Relaxed crystal structures

VMoF8 (Amm2), relaxed in r2SCAN+U+rVV10:
{"group": "Amm2", "cell": {"a": 7.897, "b": 10.928, "c": 4.015}, "sites": [["V", "2a", 0, 0, 0], ["Mo", "2b", 0.5, 0, 0.0051], ["F", "2a", 0, 0, 0.4586], ["F", "2b", 0.5, 0, 0.5253], ["F", "4c", 0.2423, 0, 0.9987], ["F", "4d", 0, 0.1551, 0.9242], ["F", "4e", 0.5, 0.1664, 0.098]]}

VMoF8 (C2/m), relaxed in r2SCAN+U+rVV10:
{"group": "C2/m", "cell": {"a": 7.451, "b": 7.351, "c": 11.349, "beta": 100.23}, "sites": [["V", "4e", 0.25, 0.25, 0], ["Mo", "4i", 0.3261, 0.5, 0.2987], ["F", "4i", 0.3033, 0.5, 0.9656], ["F", "4g", 0, 0.3131, 0], ["F", "8j", 0.3059, 0.3001, 0.1706], ["F", "8j", 0.3411, 0.3193, 0.4118], ["F", "4i", 0.0781, 0.5, 0.2564], ["F", "4i", 0.5643, 0.5, 0.2819]]}

VMoF8 (P-1), relaxed in r2SCAN+U+rVV10:
{"group": "P-1", "cell": {"a": 5.497, "b": 4.975, "c": 5.515, "alpha": 90.26, "beta": 123.47, "gamma": 90.86}, "sites": [["V", "1a", 0, 0, 0], ["Mo", "1g", 0, 0.5, 0.5], ["F", "2i", 0.8882, 0.1773, 0.2389], ["F", "2i", 0.1083, 0.6918, 0.2438], ["F", "2i", 0.3481, 0.1356, 0.2237], ["F", "2i", 0.373, 0.3586, 0.7351]]}

VMoF8 (P21/c), relaxed in r2SCAN+U+rVV10:
{"group": "P2_1/c", "cell": {"a": 5.154, "b": 5.227, "c": 20.616, "beta": 89.36}, "sites": [["V", "2a", 0, 0, 0], ["V", "2d", 0.5, 0.5, 0], ["Mo", "4e", 0.2498, 0.2278, 0.1603], ["F", "4e", 0.317, 0.1905, 0.9817], ["F", "4e", 0.817, 0.3099, 0.0157], ["F", "4e", 0.0947, -0.0097, 0.0913], ["F", "4e", 0.4002, 0.4707, 0.0907], ["F", "4e", 0.1067, 0.0096, 0.221], ["F", "4e", 0.3967, 0.4384, 0.2214], ["F", "4e", -0.0403, 0.4155, 0.1455], ["F", "4e", 0.5418, 0.046, 0.1414]]}

VMoF8 (P21/c), relaxed in r2SCAN+U+rVV10:
{"group": "P2_1/c", "cell": {"a": 9.123, "b": 4.968, "c": 12.168, "beta": 113.04}, "sites": [["Mo", "4e", 0.2971, 0.7561, 0.065], ["V", "4e", 0.1045, 0.2657, 0.1989], ["F", "4e", 0.2154, 0.928, 0.1747], ["F", "4e", 0.1603, 0.4481, 0.0755], ["F", "4e", 0.0891, 0.8724, 0.9379], ["F", "4e", 0.3302, 0.5672, -0.0507], ["F", "4e", 0.3928, 0.0781, 0.0685], ["F", "4e", 0.472, 0.5962, 0.1787], ["F", "4e", 0.9757, 0.5847, 0.1997], ["F", "4e", 0.2745, 0.4079, 0.3122]]}

VMoF8 (P-1), relaxed in r2SCAN+U+rVV10:
{"group": "P-1", "cell": {"a": 5.154, "b": 5.228, "c": 10.693, "alpha": 77.58, "beta": 89.28, "gamma": 90.11}, "sites": [["V", "1a", 0, 0, 0], ["V", "1e", 0.5, 0.5, 0], ["Mo", "2i", 0.2496, 0.0874, 0.3166], ["F", "2i", 0.317, 0.2066, 0.9636], ["F", "2i", 0.8167, 0.2958, 0.0313], ["F", "2i", 0.095, 0.9107, 0.1801], ["F", "2i", 0.3982, 0.3919, 0.1789], ["F", "2i", 0.1095, 0.8142, 0.4365], ["F", "2i", 0.3952, 0.2447, 0.4376], ["F", "2i", 0.9584, 0.286, 0.2891], ["F", "2i", 0.5427, 0.9243, 0.279]]}

VMoF8 (P21), relaxed in r2SCAN+U+rVV10:
{"group": "P2_1", "cell": {"a": 5.211, "b": 5.162, "c": 10.555, "beta": 103.15}, "sites": [["V", "2a", 0.2512, 0, 0.0007], ["Mo", "2a", 0.1683, 0.2555, 0.3204], ["F", "2a", 0.0462, 0.3187, 0.9668], ["F", "2a", 0.457, 0.6825, 0.0354], ["F", "2a", 0.3485, 0.0941, 0.1837], ["F", "2a", 0.858, 0.3968, 0.1809], ["F", "2a", 0.4442, 0.1226, 0.4442], ["F", "2a", 0.0102, 0.4085, 0.4406], ["F", "2a", 0.9726, 0.9612, 0.2928], ["F", "2a", 0.3318, 0.5448, 0.2798]]}

VMoF8 (P-1), relaxed in r2SCAN+U+rVV10:
{"group": "P-1", "cell": {"a": 10.143, "b": 5.248, "c": 10.639, "alpha": 77.41, "beta": 90.46, "gamma": 89.96}, "sites": [["V", "1a", 0, 0, 0], ["V", "1d", 0.5, 0, 0], ["V", "2i", 0.2512, 0.4985, 0.0043], ["Mo", "2i", 0.1265, 0.085, 0.3195], ["Mo", "2i", 0.6274, 0.5807, 0.3165], ["F", "2i", 0.1609, 0.2045, 0.9668], ["F", "2i", 0.658, 0.2094, 0.9581], ["F", "2i", 0.4113, 0.2912, 0.0415], ["F", "2i", 0.909, 0.2949, 0.0334], ["F", "2i", 0.0518, 0.9041, 0.1807], ["F", "2i", 0.1945, 0.3951, 0.1825], ["F", "2i", 0.0606, 0.8073, 0.439], ["F", "2i", 0.1961, 0.247, 0.4419], ["F", "2i", 0.973, 0.2681, 0.2905], ["F", "2i", 0.2793, 0.935, 0.2834], ["F", "2i", 0.698, 0.4011, 0.1762], ["F", "2i", 0.5629, 0.8932, 0.177], ["F", "2i", 0.6904, 0.3002, 0.4374], ["F", "2i", 0.5572, 0.7438, 0.4375], ["F", "2i", 0.7824, 0.7568, 0.2916], ["F", "2i", 0.4727, 0.4383, 0.278]]}

VMoF8 (P21), relaxed in HSE06+D3:
{"group": "P2_1", "cell": {"a": 5.244, "b": 5.219, "c": 10.665, "beta": 103.25}, "sites": [["V", "2a", 0.2502, 0, 0.0004], ["Mo", "2a", 0.1645, 0.2543, 0.3171], ["F", "2a", 0.0372, 0.3071, 0.968], ["F", "2a", 0.4658, 0.6939, 0.033], ["F", "2a", 0.3384, 0.0919, 0.1818], ["F", "2a", 0.8603, 0.4004, 0.1796], ["F", "2a", 0.4344, 0.121, 0.4387], ["F", "2a", 0.0121, 0.4035, 0.4363], ["F", "2a", 0.9649, 0.9698, 0.2896], ["F", "2a", 0.3322, 0.5351, 0.2789]]}

VMoF8 (C2/m), relaxed in HSE06+D3:
{"group": "C2/m", "cell": {"a": 5.531, "b": 8.208, "c": 5.554, "beta": 90.35}, "sites": [["V", "2a", 0, 0, 0], ["Mo", "2d", 0, 0.5, 0.5], ["F", "4g", 0, 0.2092, 0], ["F", "4h", 0, 0.2737, 0.5], ["F", "4i", 0.2513, 0, 0.7672], ["F", "4i", 0.2426, 0, 0.2516]]}

VMoF8 (P-1), relaxed in r2SCAN+U+rVV10:
{"group": "P-1", "cell": {"a": 5.248, "b": 10.145, "c": 11.735, "alpha": 115.2, "beta": 101.12, "gamma": 90}, "sites": [["V", "1a", 0, 0, 0], ["V", "1c", 0, 0.5, 0], ["V", "2i", 0.498, 0.2462, 0.9944], ["Mo", "2i", 0.0858, 0.2182, 0.6796], ["Mo", "2i", 0.4157, 0.2826, 0.3159], ["F", "2i", 0.061, 0.9148, 0.2804], ["F", "2i", 0.0945, 0.6382, 0.1814], ["F", "2i", 0.1057, 0.1488, 0.1773], ["F", "2i", 0.2031, 0.3542, 0.0319], ["F", "2i", 0.1925, 0.7774, 0.4407], ["F", "2i", 0.2094, 0.8629, 0.0425], ["F", "2i", 0.2522, 0.2748, 0.4387], ["F", "2i", 0.2375, 0.4239, 0.2889], ["F", "2i", 0.2472, 0.0859, 0.5579], ["F", "2i", 0.268, 0.3845, 0.706], ["F", "2i", 0.291, 0.0681, 0.9576], ["F", "2i", 0.2955, 0.5749, 0.9668], ["F", "2i", 0.3073, 0.5923, 0.5644], ["F", "2i", 0.3973, 0.2181, 0.8167], ["F", "2i", 0.4036, 0.717, 0.825], ["F", "2i", 0.4393, 0.8897, 0.7194]]}
